Relaxed crystal structures

BaGdPd4Si4 (P4/mmm), relaxed in r2SCAN:
{"group": "P4/mmm", "cell": {"a": 4.232, "c": 10.7}, "sites": [["Ba", "1a", 0, 0, 0], ["Gd", "1d", 0.5, 0.5, 0.5], ["Pd", "4i", 0, 0.5, 0.2715], ["Si", "2g", 0, 0, 0.3894], ["Si", "2h", 0.5, 0.5, 0.1609]]}

BaGdMo2N5 (P4/mmm), relaxed in r2SCAN:
{"group": "P4/mmm", "cell": {"a": 3.999, "c": 7.54}, "sites": [["Ba", "1a", 0, 0, 0], ["Gd", "1b", 0, 0, 0.5], ["Mo", "2h", 0.5, 0.5, 0.2562], ["N", "1c", 0.5, 0.5, 0], ["N", "4i", 0, 0.5, 0.2949]]}

BaGdCo2O5 (P4/mmm), relaxed in r2SCAN:
{"group": "P4/mmm", "cell": {"a": 3.903, "c": 7.489}, "sites": [["Ba", "1a", 0, 0, 0], ["Gd", "1b", 0, 0, 0.5], ["Co", "2h", 0.5, 0.5, 0.2529], ["O", "1c", 0.5, 0.5, 0], ["O", "4i", 0, 0.5, 0.3084]]}

BaTbSb (I4/mmm), relaxed in r2SCAN:
{"group": "I4/mmm", "cell": {"a": 4.914, "c": 18.065}, "sites": [["Ba", "4e", 0, 0, 0.1766], ["Tb", "4c", 0, 0.5, 0], ["Sb", "4e", 0, 0, 0.381]]}

Ba2GdReO6 (Fm-3m), relaxed in r2SCAN:
{"group": "Fm-3m", "cell": {"a": 8.445}, "sites": [["Ba", "8c", 0.25, 0.25, 0.25], ["Gd", "4a", 0, 0, 0], ["Re", "4b", 0.5, 0.5, 0.5], ["O", "24e", 0.2675, 0, 0]]}
